Relaxed surfaces of CaPCsRb3 (P4/nmm)

Miller indices refer to the conventional cell with roughly a = 5.2 Å, c = 28.4 Å. A slab's termination, or an adsorbate's site, needn't be the most stable one. Unless it was free, the lattice is the bulk crystal's, which may come from another functional.

A (001) slab (2 Ca, 2 Cs, 2 P and 6 Rb atoms, net moment 0.1 μB), relaxed in r2SCAN with the first 6 atoms held:
12
Lattice="5.1621 0 0 0 5.1621 0 0 0 42.2051" pbc="T T F"
P 3.872 3.872 12.442
Cs 1.291 1.291 13.97
Rb 3.872 3.872 16.281
Rb 1.291 1.291 19.707
Rb 3.872 3.872 23.345
Rb 1.291 1.291 26.951
Cs 3.872 3.872 8.06
P 1.291 1.291 9.751
Ca 3.872 1.291 11.074
Ca 1.291 3.872 11.074
Rb 3.872 3.872 30.54
Rb 1.291 1.291 34.101

A (001) slab (4 Ca, 4 Cs, 4 P and 12 Rb atoms, net moment 0.3 μB), relaxed in r2SCAN with the first 18 atoms held:
24
Lattice="5.1621 0 0 0 10.3241 0 0 0 44.5162" pbc="T T F"
P 1.291 3.872 12.03
P 1.291 9.034 12.03
Ca 1.291 1.291 13.391
Ca 3.872 3.872 13.391
Ca 1.291 6.453 13.391
Ca 3.872 9.034 13.391
P 3.872 1.291 14.753
P 3.872 6.453 14.753
Cs 1.291 3.872 16.281
Cs 1.291 9.034 16.281
Rb 3.872 1.291 18.592
Rb 3.872 6.453 18.592
Rb 1.291 3.872 22.018
Rb 1.291 9.034 22.018
Rb 3.872 1.291 25.656
Rb 3.872 6.453 25.656
Rb 1.291 3.872 29.262
Rb 1.291 9.034 29.262
Rb 1.291 3.872 8.465
Cs 3.872 1.017 10.381
Cs 3.872 6.726 10.381
Rb 3.872 1.318 32.824
Rb 3.872 6.425 32.824
Rb 1.291 9.034 36.161
